Relaxed structures from a DFT study of these cases:
- bis(cyclopentadienyl)ruthenium adsorbed on a full inhibitor layer of butanal (bound by butanal → C4H7O* + ½ H2; 5.6 per nm²) on bare TiN(100)
- the reaction RuCp2 → C10H9Ru* + H* (by C-H scission, with the H going to the surface's N; RuCp2 = bis(cyclopentadienyl)ruthenium) at a full inhibitor layer of butanal (bound by butanal → C4H7O* + ½ H2; 5.6 per nm²) on bare TiN(100)
- the reaction RuCp2 → C10H9Ru* + H* (by C-H scission, on the surface's metal atoms; RuCp2 = bis(cyclopentadienyl)ruthenium) at a full inhibitor layer of butanal (bound by butanal → C4H7O* + ½ H2; 5.6 per nm²) on bare TiN(100)
- the reaction [C4H7O]* + RuCp2 → C5H5* + [C4H7O]Ru(C5H5)* (RuCp2 = bis(cyclopentadienyl)ruthenium) at a full inhibitor layer of butanal (bound by butanal → C4H7O* + ½ H2; 5.6 per nm²) on bare TiN(100)
- bis(cyclopentadienyl)ruthenium adsorbed on a full inhibitor layer of butanal (bound by butanal → C4H7O* + ½ H2; 5.6 per nm²), less one molecule per cell, on bare TiN(100)
- the reaction RuCp2 → C10H9Ru* + H* (by C-H scission, with the H going to the surface's N; RuCp2 = bis(cyclopentadienyl)ruthenium) at a full inhibitor layer of butanal (bound by butanal → C4H7O* + ½ H2; 5.6 per nm²), less one molecule per cell, on bare TiN(100)
- the reaction [C4H7O]* + RuCp2 → C5H5* + [C4H7O]Ru(C5H5)* (RuCp2 = bis(cyclopentadienyl)ruthenium) at a full inhibitor layer of butanal (bound by butanal → C4H7O* + ½ H2; 5.6 per nm²), less one molecule per cell, on bare TiN(100)

They can include metastable forms and reference structures, such as a clean host or a free molecule. Learned potentials proposed many of the starting structures, and made any amorphous part.

A slab (C40H70N80O10Ti80), relaxed in r2SCAN+rVV10 with the first 80 atoms held:
280
Lattice="13.3585 0 0 0 13.3585 0 0 0 27.5" pbc="T T F"
N 0 0 6
N 6.679 0 6
Ti 4.676 0.668 6
Ti 11.355 0.668 6
N 2.672 1.336 6
N 9.351 1.336 6
Ti 0.668 2.004 6
Ti 7.347 2.004 6
N 5.343 2.672 6
N 12.023 2.672 6
Ti 3.34 3.34 6
Ti 10.019 3.34 6
N 1.336 4.008 6
N 8.015 4.008 6
Ti 6.011 4.676 6
Ti 12.691 4.676 6
N 4.008 5.343 6
N 10.687 5.343 6
Ti 2.004 6.011 6
Ti 8.683 6.011 6
N 0 6.679 6
N 6.679 6.679 6
Ti 4.676 7.347 6
Ti 11.355 7.347 6
N 2.672 8.015 6
N 9.351 8.015 6
Ti 0.668 8.683 6
Ti 7.347 8.683 6
N 5.343 9.351 6
N 12.023 9.351 6
Ti 3.34 10.019 6
Ti 10.019 10.019 6
N 1.336 10.687 6
N 8.015 10.687 6
Ti 6.011 11.355 6
Ti 12.691 11.355 6
N 4.008 12.023 6
N 10.687 12.023 6
Ti 2.004 12.691 6
Ti 8.683 12.691 6
Ti 0 0 8.112
Ti 6.679 0 8.112
N 4.676 0.668 8.112
N 11.355 0.668 8.112
Ti 2.672 1.336 8.112
Ti 9.351 1.336 8.112
N 0.668 2.004 8.112
N 7.347 2.004 8.112
Ti 5.343 2.672 8.112
Ti 12.023 2.672 8.112
N 3.34 3.34 8.112
N 10.019 3.34 8.112
Ti 1.336 4.008 8.112
Ti 8.015 4.008 8.112
N 6.011 4.676 8.112
N 12.691 4.676 8.112
Ti 4.008 5.343 8.112
Ti 10.687 5.343 8.112
N 2.004 6.011 8.112
N 8.683 6.011 8.112
Ti 0 6.679 8.112
Ti 6.679 6.679 8.112
N 4.676 7.347 8.112
N 11.355 7.347 8.112
Ti 2.672 8.015 8.112
Ti 9.351 8.015 8.112
N 0.668 8.683 8.112
N 7.347 8.683 8.112
Ti 5.343 9.351 8.112
Ti 12.023 9.351 8.112
N 3.34 10.019 8.112
N 10.019 10.019 8.112
Ti 1.336 10.687 8.112
Ti 8.015 10.687 8.112
N 6.011 11.355 8.112
N 12.691 11.355 8.112
Ti 4.008 12.023 8.112
Ti 10.687 12.023 8.112
N 2.004 12.691 8.112
N 8.683 12.691 8.112
Ti 4.659 0.63 10.209
Ti 11.359 0.657 10.227
N 2.674 1.343 10.23
Ti 0.669 1.99 10.217
Ti 7.372 2.018 10.207
N 5.341 2.661 10.229
N 12.02 2.678 10.229
Ti 3.339 3.376 10.212
Ti 10.001 3.358 10.215
N 1.327 4.007 10.241
Ti 6.013 4.675 10.215
Ti 12.682 4.714 10.212
Ti 2.022 6.003 10.236
Ti 8.714 6.01 10.226
N 6.689 6.688 10.242
Ti 4.662 7.339 10.224
Ti 11.349 7.354 10.237
Ti 0.641 8.668 10.226
Ti 7.356 8.72 10.226
Ti 3.373 10.039 10.219
Ti 10.027 9.998 10.248
N 1.335 10.678 10.241
Ti 6.011 11.331 10.214
Ti 12.678 11.362 10.234
N 10.681 12.015 10.243
Ti 1.984 12.692 10.22
Ti 8.682 12.663 10.231
N 6.68 13.355 10.234
N 13.355 -0.001 10.262
N 9.356 1.331 10.254
N 8.012 4.015 10.263
N 4.014 5.344 10.265
N 10.689 5.35 10.264
N 0.004 6.685 10.277
N 2.667 8.026 10.259
N 9.349 8.014 10.279
N 5.346 9.342 10.266
N 12.021 9.352 10.275
N 8.022 10.687 10.273
N 4.005 12.023 10.26
Ti 2.663 1.337 12.211
Ti 5.347 2.662 12.205
Ti 12.036 2.657 12.2
N 12.684 4.658 12.239
Ti 6.659 6.672 12.211
Ti 1.327 10.704 12.218
Ti 6.675 13.355 12.209
N 4.678 0.688 12.312
N 11.352 0.686 12.335
Ti 9.334 1.35 12.313
N 0.668 2.01 12.316
N 7.326 1.976 12.288
N 3.335 3.319 12.335
N 10.035 3.338 12.289
Ti 1.347 4.018 12.296
N 6.027 4.665 12.325
N 2.049 6.013 12.294
N 8.666 5.997 12.298
N 4.679 7.327 12.299
N 11.368 7.343 12.318
Ti 2.692 8.008 12.285
N 0.68 8.691 12.338
N 7.324 8.683 12.313
N 3.322 10.043 12.294
N 10.022 10.024 12.335
N 6.01 11.365 12.291
N 12.695 11.366 12.319
Ti 10.687 12.048 12.253
N 1.994 12.699 12.312
N 8.677 12.703 12.336
Ti 8.002 4.004 12.445
Ti 13.351 6.689 12.448
Ti 4.036 5.315 12.549
Ti 10.698 5.317 12.545
Ti 9.343 8.017 12.522
Ti 5.356 9.36 12.473
Ti 4.001 12.036 12.506
Ti 0.002 0.015 12.563
Ti 12.04 9.351 12.574
Ti 8.005 10.702 12.575
O 0.216 6.295 14.306
O 5.059 9.26 14.322
O 4.042 12.244 14.345
O 0.034 0.037 14.395
O 8.096 3.659 14.356
O 4.183 5.188 14.386
O 10.805 5.281 14.374
O 9.144 7.876 14.35
O 12.033 9.363 14.402
O 7.935 10.737 14.406
H 11.067 12.825 14.458
H 12.98 3.714 14.669
C 0.993 5.312 14.706
H 7.981 0.98 14.811
C 9.013 2.838 14.816
C 0.663 3.994 14.804
H 7.833 6.351 14.808
C 3.887 9.231 14.939
H 3.477 0.753 15.016
C 8.937 1.482 14.957
H 1.491 2.041 15.034
H 2.008 5.602 14.983
H 9.946 3.328 15.107
H 3.64 7.151 15.102
H 1.012 11.097 15.141
H 9.525 12.127 15.069
C 8.505 7.108 15.231
H 3.491 10.22 15.184
C 4.111 13.24 15.226
H 5.839 4.406 15.329
C 3.189 8.123 15.268
C 10.39 12.74 15.319
H 2.604 3.352 15.421
H 10.321 9.942 15.359
C 1.565 3.025 15.509
C 4.839 4.82 15.492
C 11.227 5.836 15.513
H 11.307 6.921 15.487
C 11.348 9.612 15.515
H 7.076 9.281 15.552
C 7.483 10.286 15.577
C 0.502 13.062 15.599
C 9.973 0.769 15.79
H 10.859 1.41 15.886
H 1.204 7.532 15.851
C 1.016 11.869 15.911
H 1.53 9.228 15.984
C 1.975 8.244 16.143
H 10.967 12.221 16.084
H 0.432 0.498 16.337
C 4.877 13.203 16.322
H 5.479 12.312 16.471
H 11.495 4.062 16.614
C 11.566 5.148 16.61
C 8.71 7.159 16.551
C 4.31 4.971 16.715
C 11.844 9.463 16.749
C 7.494 10.991 16.717
H 7.906 11.997 16.722
H 9.569 0.665 16.807
H 3.309 5.39 16.776
H 6.906 1.755 16.878
H 9.422 7.888 16.931
H 12.862 9.104 16.87
H 4.408 1.813 16.977
C 1.195 2.905 16.988
H 7.28 5.673 17.044
H 0.153 2.597 17.113
H 2.639 11.177 17.073
C 1.607 11.517 17.235
C 4.945 0.929 17.342
H 1.828 2.179 17.5
H 1.312 3.87 17.486
C 8.145 6.16 17.5
H 8.897 5.369 17.643
C 2.297 8.078 17.631
H 10.056 10.141 17.637
H 1.083 10.646 17.644
C 6.379 1.302 17.72
H 5.892 4.087 17.833
H 13.236 5.713 17.806
C 12.14 5.817 17.817
H 11.946 6.892 17.752
H 2.726 7.097 17.842
H 6.5 9.461 17.795
H 2.209 0.118 17.915
H 6.937 0.413 18.025
C 4.996 4.688 18.008
H 3.022 8.827 17.958
C 11.045 9.804 17.961
C 6.842 10.486 17.966
H 1.394 8.182 18.241
H 5.932 11.074 18.157
H 4.427 0.606 18.256
H 11.863 11.791 18.263
C 1.618 12.631 18.268
H 5.347 5.638 18.431
H 0.611 12.991 18.491
H 6.397 2.004 18.556
H 10.881 8.907 18.577
H 3.748 3.045 18.715
H 6.975 7.467 18.79
C 11.695 10.876 18.835
C 7.787 6.741 18.864
C 4.096 4.023 19.047
C 11.618 5.256 19.137
H 11.81 4.182 19.204
H 3.214 4.638 19.242
H 10.541 5.404 19.233
H 8.55 9.858 19.158
H 12.664 10.543 19.215
C 7.714 10.554 19.219
H 2.06 12.279 19.202
H 8.648 7.254 19.301
H 8.124 11.558 19.355
H 7.48 5.958 19.56
H 11.064 11.117 19.694
H 4.625 3.893 19.993
H 12.104 5.734 19.99
H 7.134 10.306 20.111

A slab (C50H80N80O10RuTi80), relaxed in r2SCAN+rVV10 with the first 80 atoms held:
301
Lattice="13.3585 0 0 0 13.3585 0 0 0 30" pbc="T T F"
N 0 0 6
N 6.679 0 6
Ti 4.676 0.668 6
Ti 11.355 0.668 6
N 2.672 1.336 6
N 9.351 1.336 6
Ti 0.668 2.004 6
Ti 7.347 2.004 6
N 5.343 2.672 6
N 12.023 2.672 6
Ti 3.34 3.34 6
Ti 10.019 3.34 6
N 1.336 4.008 6
N 8.015 4.008 6
Ti 6.011 4.676 6
Ti 12.691 4.676 6
N 4.008 5.343 6
N 10.687 5.343 6
Ti 2.004 6.011 6
Ti 8.683 6.011 6
N 0 6.679 6
N 6.679 6.679 6
Ti 4.676 7.347 6
Ti 11.355 7.347 6
N 2.672 8.015 6
N 9.351 8.015 6
Ti 0.668 8.683 6
Ti 7.347 8.683 6
N 5.343 9.351 6
N 12.023 9.351 6
Ti 3.34 10.019 6
Ti 10.019 10.019 6
N 1.336 10.687 6
N 8.015 10.687 6
Ti 6.011 11.355 6
Ti 12.691 11.355 6
N 4.008 12.023 6
N 10.687 12.023 6
Ti 2.004 12.691 6
Ti 8.683 12.691 6
Ti 0 0 8.112
Ti 6.679 0 8.112
N 4.676 0.668 8.112
N 11.355 0.668 8.112
Ti 2.672 1.336 8.112
Ti 9.351 1.336 8.112
N 0.668 2.004 8.112
N 7.347 2.004 8.112
Ti 5.343 2.672 8.112
Ti 12.023 2.672 8.112
N 3.34 3.34 8.112
N 10.019 3.34 8.112
Ti 1.336 4.008 8.112
Ti 8.015 4.008 8.112
N 6.011 4.676 8.112
N 12.691 4.676 8.112
Ti 4.008 5.343 8.112
Ti 10.687 5.343 8.112
N 2.004 6.011 8.112
N 8.683 6.011 8.112
Ti 0 6.679 8.112
Ti 6.679 6.679 8.112
N 4.676 7.347 8.112
N 11.355 7.347 8.112
Ti 2.672 8.015 8.112
Ti 9.351 8.015 8.112
N 0.668 8.683 8.112
N 7.347 8.683 8.112
Ti 5.343 9.351 8.112
Ti 12.023 9.351 8.112
N 3.34 10.019 8.112
N 10.019 10.019 8.112
Ti 1.336 10.687 8.112
Ti 8.015 10.687 8.112
N 6.011 11.355 8.112
N 12.691 11.355 8.112
Ti 4.008 12.023 8.112
Ti 10.687 12.023 8.112
N 2.004 12.691 8.112
N 8.683 12.691 8.112
Ti 4.684 0.619 10.226
Ti 11.379 0.648 10.212
N 2.676 1.342 10.233
N 9.358 1.329 10.23
Ti 0.669 1.994 10.212
Ti 7.346 2.009 10.199
N 5.335 2.661 10.222
N 12.025 2.68 10.224
Ti 3.345 3.378 10.226
Ti 10.002 3.37 10.205
N 1.327 4.005 10.235
Ti 6.011 4.67 10.224
Ti 12.688 4.716 10.214
Ti 2.016 5.993 10.224
Ti 8.715 6.015 10.218
N 6.693 6.691 10.239
Ti 4.675 7.338 10.209
Ti 11.354 7.347 10.238
N 2.665 8.026 10.236
Ti 0.622 8.668 10.216
Ti 7.354 8.73 10.229
Ti 3.383 10.049 10.21
Ti 10.032 9.993 10.239
N 1.338 10.674 10.236
Ti 6.006 11.346 10.218
Ti 12.682 11.359 10.23
N 10.676 12.015 10.24
Ti 1.986 12.692 10.217
Ti 8.644 12.662 10.246
N 8.013 4.013 10.27
N 4.013 5.349 10.261
N 10.692 5.351 10.267
N 0.004 6.683 10.278
N 9.35 8.013 10.28
N 5.348 9.349 10.269
N 12.017 9.349 10.278
N 8.019 10.687 10.28
N 4.002 12.021 10.266
N 0.004 13.355 10.264
N 6.675 13.357 10.266
Ti 2.648 1.322 12.212
Ti 9.444 1.341 12.212
Ti 5.242 2.718 12.208
Ti 12.054 2.665 12.193
Ti 6.653 6.692 12.206
Ti 2.682 8.003 12.204
Ti 1.323 10.695 12.208
Ti 10.694 12.033 12.243
N 4.636 0.679 12.289
N 11.366 0.671 12.332
N 0.67 2.007 12.317
N 7.352 2.041 12.277
N 10.046 3.324 12.283
Ti 1.375 4.024 12.299
N 6.015 4.687 12.322
N 12.693 4.658 12.251
N 2.046 6.026 12.285
N 8.676 6.004 12.302
N 4.671 7.342 12.282
N 11.381 7.335 12.324
N 0.683 8.687 12.33
N 7.333 8.678 12.314
N 3.314 10.012 12.303
N 10.027 10.02 12.321
N 5.999 11.37 12.343
N 12.698 11.357 12.32
N 1.994 12.691 12.309
N 8.678 12.702 12.337
N 3.327 3.344 12.37
Ti 6.621 13.284 12.391
Ti 8.042 4.08 12.508
Ti 13.351 6.683 12.467
Ti 9.363 7.994 12.53
Ti 5.331 9.356 12.514
Ti 0.006 0.013 12.584
Ti 10.726 5.298 12.565
Ti 4.039 5.377 12.588
Ti 12.029 9.353 12.587
Ti 8.032 10.672 12.578
Ti 3.967 12.029 12.569
H 7.229 1.786 13.28
H 8.711 1.119 14.136
O 8.113 3.749 14.306
O 0.238 6.315 14.348
O 5.117 9.183 14.341
O 0.069 0.021 14.416
O 10.822 5.173 14.388
O 4.205 5.415 14.428
O 9.233 7.813 14.364
O 11.992 9.342 14.398
O 8.036 10.634 14.413
O 3.835 12.063 14.395
C 6.35 0.693 14.51
H 5.668 2.87 14.505
H 11.145 12.389 14.564
H 11.293 1.332 14.748
H 13.186 3.697 14.666
C 1.084 5.381 14.731
C 0.851 4.034 14.795
H 8.211 6.08 14.792
H 9.362 12.531 14.763
H 1.707 2.089 14.937
H 3.231 9.696 14.947
C 9.188 1.643 14.973
C 5.729 1.897 14.998
H 2.077 5.744 14.996
C 8.745 2.979 15.245
H 2.851 3.391 15.23
C 8.63 6.992 15.225
C 4.124 9.131 15.227
C 10.33 12.796 15.183
H 2.293 13.088 15.27
C 10.467 0.958 15.366
C 1.825 3.069 15.419
H 5.836 4.794 15.514
H 7.138 9.138 15.474
C 3.125 12.414 15.47
C 4.794 5.12 15.589
C 11.231 5.5 15.611
C 7.682 10.071 15.57
H 6.688 12.153 15.618
C 6.331 13.166 15.631
C 13.235 0.053 15.737
C 11.604 9.345 15.669
H 11.256 6.57 15.808
H 9.328 3.597 15.924
H 10.702 9.928 15.87
H 13.102 11.355 15.985
H 10.417 12.258 16.125
H 13.2 1.054 16.159
Ru 7.517 1.548 16.291
C 5.286 1.721 16.346
H 11.609 3.555 16.31
H 10.745 1.191 16.392
H 13.123 8.096 16.369
C 4.182 8.504 16.409
C 11.617 4.619 16.546
C 8.564 7.208 16.542
C 13.045 12.32 16.48
C 12.254 8.693 16.64
C 5.66 0.42 16.737
H 5.086 7.961 16.674
C 3.404 11.988 16.708
C 4.166 5.185 16.772
H 3.142 5.546 16.786
C 7.912 10.622 16.77
H 4.247 11.312 16.828
H 8.432 11.573 16.822
H 4.783 2.463 16.944
C 1.62 2.898 16.926
H 9.025 8.104 16.946
H 7.737 5.312 17.004
H 2.273 9.21 17.017
H 0.577 2.685 17.167
H 2.233 2.078 17.313
C 3.075 8.573 17.41
H 1.891 3.811 17.458
C 7.847 6.295 17.477
H 9.764 2.451 17.554
H 6.825 6.662 17.64
H 2.629 7.582 17.562
H 1.819 13.04 17.624
H 5.512 13.34 17.706
H 13.292 5.116 17.767
C 8.858 1.972 17.889
H 5.768 4.403 17.92
C 12.198 5.043 17.858
H 6.935 9.087 17.881
C 12.639 12.309 17.917
C 2.611 12.353 17.918
H 9.378 13.172 17.929
C 7.351 10.085 18.046
H 11.646 11.838 17.979
C 8.647 0.585 18.131
H 11.884 0.976 18.14
C 4.733 4.713 18.069
H 11.856 6.055 18.088
C 11.834 8.736 18.075
H 11.152 7.904 18.301
H 11.252 9.644 18.257
H 6.499 10.713 18.348
H 2.108 11.45 18.289
C 7.703 2.634 18.386
H 7.592 3.705 18.404
H 4.191 3.808 18.382
H 13.292 11.63 18.475
C 12.589 0.297 18.623
H 0.208 0.785 18.634
H 9.541 5.752 18.716
H 3.955 10.108 18.674
H 3.772 0.594 18.841
H 12.273 3.105 18.83
C 8.541 6.175 18.83
C 3.546 9.103 18.766
H 0.361 9.486 18.847
H 0.213 7.733 18.894
C 11.875 4.105 19.016
H 5.245 6.597 19.022
C 13.02 8.667 19.031
H 9.18 9.378 18.982
C 7.577 0.477 19.119
C 3.401 12.954 19.082
H 10.798 4.004 19.167
C 4.634 5.715 19.216
H 4.332 8.472 19.182
C 8.358 10.063 19.194
C 7.008 1.707 19.266
H 8.644 7.158 19.294
H 3.603 6.049 19.359
H 8.791 11.055 19.352
H 4.261 12.337 19.354
H 7.981 5.543 19.523
H 2.726 9.131 19.488
H 7.237 12.911 19.565
H 12.262 0.178 19.657
H 6.126 1.944 19.846
H 12.315 4.464 19.948
H 2.765 13.039 19.966
H 12.698 8.719 20.073
H 7.89 9.751 20.13
H 4.976 5.268 20.151

A slab (C50H80N80O10RuTi80), relaxed in r2SCAN+rVV10 with the first 80 atoms held:
301
Lattice="13.3585 0 0 0 13.3585 0 0 0 30" pbc="T T F"
N 0 0 6
N 6.679 0 6
Ti 4.676 0.668 6
Ti 11.355 0.668 6
N 2.672 1.336 6
N 9.351 1.336 6
Ti 0.668 2.004 6
Ti 7.347 2.004 6
N 5.343 2.672 6
N 12.023 2.672 6
Ti 3.34 3.34 6
Ti 10.019 3.34 6
N 1.336 4.008 6
N 8.015 4.008 6
Ti 6.011 4.676 6
Ti 12.691 4.676 6
N 4.008 5.343 6
N 10.687 5.343 6
Ti 2.004 6.011 6
Ti 8.683 6.011 6
N 0 6.679 6
N 6.679 6.679 6
Ti 4.676 7.347 6
Ti 11.355 7.347 6
N 2.672 8.015 6
N 9.351 8.015 6
Ti 0.668 8.683 6
Ti 7.347 8.683 6
N 5.343 9.351 6
N 12.023 9.351 6
Ti 3.34 10.019 6
Ti 10.019 10.019 6
N 1.336 10.687 6
N 8.015 10.687 6
Ti 6.011 11.355 6
Ti 12.691 11.355 6
N 4.008 12.023 6
N 10.687 12.023 6
Ti 2.004 12.691 6
Ti 8.683 12.691 6
Ti 0 0 8.112
Ti 6.679 0 8.112
N 4.676 0.668 8.112
N 11.355 0.668 8.112
Ti 2.672 1.336 8.112
Ti 9.351 1.336 8.112
N 0.668 2.004 8.112
N 7.347 2.004 8.112
Ti 5.343 2.672 8.112
Ti 12.023 2.672 8.112
N 3.34 3.34 8.112
N 10.019 3.34 8.112
Ti 1.336 4.008 8.112
Ti 8.015 4.008 8.112
N 6.011 4.676 8.112
N 12.691 4.676 8.112
Ti 4.008 5.343 8.112
Ti 10.687 5.343 8.112
N 2.004 6.011 8.112
N 8.683 6.011 8.112
Ti 0 6.679 8.112
Ti 6.679 6.679 8.112
N 4.676 7.347 8.112
N 11.355 7.347 8.112
Ti 2.672 8.015 8.112
Ti 9.351 8.015 8.112
N 0.668 8.683 8.112
N 7.347 8.683 8.112
Ti 5.343 9.351 8.112
Ti 12.023 9.351 8.112
N 3.34 10.019 8.112
N 10.019 10.019 8.112
Ti 1.336 10.687 8.112
Ti 8.015 10.687 8.112
N 6.011 11.355 8.112
N 12.691 11.355 8.112
Ti 4.008 12.023 8.112
Ti 10.687 12.023 8.112
N 2.004 12.691 8.112
N 8.683 12.691 8.112
Ti 4.683 0.62 10.227
Ti 11.379 0.649 10.213
N 2.675 1.341 10.233
N 9.358 1.329 10.231
Ti 0.668 1.992 10.212
Ti 7.346 2.009 10.2
N 5.335 2.66 10.223
N 12.025 2.68 10.225
Ti 3.345 3.377 10.225
Ti 10.002 3.37 10.206
N 1.327 4.005 10.234
Ti 6.011 4.669 10.225
Ti 12.688 4.715 10.214
Ti 2.017 5.996 10.227
Ti 8.715 6.015 10.217
N 6.691 6.692 10.238
Ti 4.671 7.34 10.212
Ti 11.354 7.348 10.237
N 2.666 8.025 10.239
Ti 0.628 8.666 10.221
Ti 7.359 8.73 10.228
Ti 3.379 10.046 10.212
Ti 10.032 9.993 10.237
N 1.337 10.674 10.234
Ti 6.005 11.347 10.219
Ti 12.683 11.358 10.229
N 10.676 12.016 10.24
Ti 1.987 12.691 10.216
Ti 8.643 12.664 10.245
N 6.675 -0.001 10.267
N 8.013 4.014 10.27
N 4.013 5.35 10.262
N 10.692 5.351 10.267
N 0.004 6.683 10.279
N 9.352 8.013 10.278
N 5.348 9.348 10.27
N 12.019 9.349 10.277
N 8.019 10.689 10.279
N 4.002 12.021 10.263
N 0.004 13.354 10.264
Ti 2.649 1.32 12.213
Ti 9.443 1.339 12.212
Ti 5.243 2.717 12.212
Ti 12.054 2.664 12.194
N 12.691 4.658 12.249
Ti 6.654 6.692 12.205
Ti 2.686 8 12.224
Ti 1.322 10.697 12.205
Ti 10.696 12.034 12.241
N 4.633 0.674 12.289
N 11.366 0.671 12.339
N 0.669 2.004 12.316
N 7.354 2.042 12.278
N 10.045 3.324 12.283
Ti 1.373 4.023 12.296
N 6.015 4.687 12.322
N 2.044 6.024 12.286
N 8.676 6.006 12.303
N 4.673 7.343 12.29
N 11.38 7.335 12.324
N 0.68 8.688 12.335
N 7.341 8.68 12.303
N 3.315 10.019 12.284
N 10.027 10.022 12.319
N 5.997 11.37 12.343
N 12.697 11.357 12.319
N 1.994 12.69 12.309
N 8.679 12.705 12.338
N 3.326 3.341 12.366
Ti 6.615 13.286 12.392
Ti 8.043 4.081 12.51
Ti 13.35 6.683 12.466
Ti 9.362 7.996 12.527
Ti 5.331 9.356 12.497
Ti 0.005 0.012 12.587
Ti 10.726 5.298 12.563
Ti 4.037 5.368 12.585
Ti 12.029 9.354 12.587
Ti 8.035 10.678 12.57
Ti 3.965 12.021 12.58
H 7.232 1.78 13.279
H 8.709 1.144 14.158
O 8.111 3.765 14.31
O 5.188 9.156 14.326
O 0.079 0.003 14.42
O 10.816 5.161 14.387
O 4.187 5.369 14.425
O 0.236 6.311 14.35
O 9.234 7.824 14.36
O 11.976 9.35 14.399
O 8.038 10.67 14.408
O 3.838 12.009 14.399
C 6.32 0.73 14.511
H 5.736 2.937 14.458
H 2.554 9.025 14.523
H 11.127 12.414 14.609
H 13.171 3.689 14.651
C 1.079 5.366 14.716
H 11.271 1.357 14.785
C 0.839 4.021 14.771
H 8.203 6.107 14.831
H 9.348 12.551 14.815
H 1.707 2.076 14.894
C 9.166 1.663 15.01
C 5.728 1.967 14.96
H 2.079 5.718 14.972
H 2.836 3.386 15.225
C 8.631 7.026 15.241
C 10.317 12.821 15.233
C 8.724 3.001 15.266
C 10.448 0.984 15.407
C 1.81 3.051 15.391
C 3.121 8.678 15.389
C 4.46 8.755 15.353
H 2.284 12.88 15.405
H 5.842 4.86 15.526
H 7.188 9.148 15.463
C 3.15 12.229 15.519
C 4.794 5.167 15.595
C 11.223 5.489 15.611
C 7.675 10.112 15.562
C 6.23 13.227 15.646
C 13.251 0.03 15.742
C 11.544 9.385 15.656
H 6.549 12.2 15.66
H 11.229 6.559 15.809
H 10.696 10.05 15.832
H 9.295 3.623 15.953
H 13.17 11.328 16.001
H 13.19 1.03 16.163
H 5.052 8.506 16.237
H 10.409 12.29 16.179
Ru 7.471 1.584 16.301
C 5.237 1.832 16.297
H 11.628 3.55 16.313
H 10.729 1.224 16.432
H 12.908 7.993 16.385
C 11.624 4.614 16.544
H 1.749 7.461 16.498
C 13.097 12.295 16.492
C 8.574 7.28 16.553
C 2.322 8.391 16.621
C 12.097 8.669 16.642
C 5.548 0.524 16.72
H 1.554 9.172 16.704
C 3.483 11.71 16.706
C 4.187 5.3 16.785
H 3.15 5.623 16.8
C 7.842 10.684 16.762
H 4.362 11.072 16.753
H 8.318 11.657 16.82
H 4.748 2.608 16.865
C 1.572 2.866 16.889
H 9.042 8.186 16.923
H 7.614 5.456 17.03
H 0.522 2.661 17.103
H 2.168 2.038 17.284
H 1.838 3.774 17.43
C 7.853 6.407 17.518
H 9.72 2.457 17.586
H 5.346 0.107 17.689
H 13.299 5.158 17.748
H 6.888 6.866 17.773
H 6.834 9.143 17.834
H 1.971 12.717 17.8
C 8.803 1.993 17.912
H 5.776 4.504 17.941
C 12.208 5.052 17.851
H 3.872 7.549 17.889
C 3.12 8.335 17.916
C 12.697 12.287 17.931
C 7.252 10.138 18.02
H 11.706 11.815 18.001
C 2.696 11.916 17.959
H 9.288 13.187 17.966
C 4.845 5.047 18.105
H 11.838 6.052 18.09
C 11.648 8.734 18.063
H 3.638 9.278 18.101
C 8.565 0.611 18.152
H 11.941 0.955 18.152
H 11.07 9.648 18.223
H 2.104 11.011 18.155
H 10.959 7.906 18.282
H 6.399 10.773 18.307
C 7.653 2.676 18.389
H 7.562 3.75 18.402
H 13.356 11.613 18.489
C 12.653 0.279 18.629
H 0.273 0.767 18.62
H 9.559 5.638 18.608
H 5.128 5.998 18.573
H 12.35 3.113 18.814
H 3.746 3.279 18.771
C 8.628 6.169 18.811
H 2.461 8.14 18.764
H 13.352 7.717 18.932
H 0.166 9.468 18.885
C 11.929 4.101 19.011
H 9.038 9.392 19.005
C 7.476 0.522 19.12
C 3.973 4.292 19.107
C 12.81 8.659 19.051
H 10.857 3.971 19.178
C 8.225 10.092 19.197
C 3.529 12.201 19.208
H 3.992 13.189 19.174
C 6.927 1.762 19.26
H 3.021 4.808 19.264
H 8.878 7.118 19.291
H 4.326 11.463 19.33
H 8.671 11.074 19.372
H 8.049 5.583 19.528
H 7.11 12.962 19.559
H 12.343 0.166 19.669
H 6.04 2.015 19.825
H 12.372 4.469 19.938
H 4.476 4.223 20.073
H 12.46 8.718 20.083
H 7.722 9.783 20.117
H 2.905 12.164 20.103
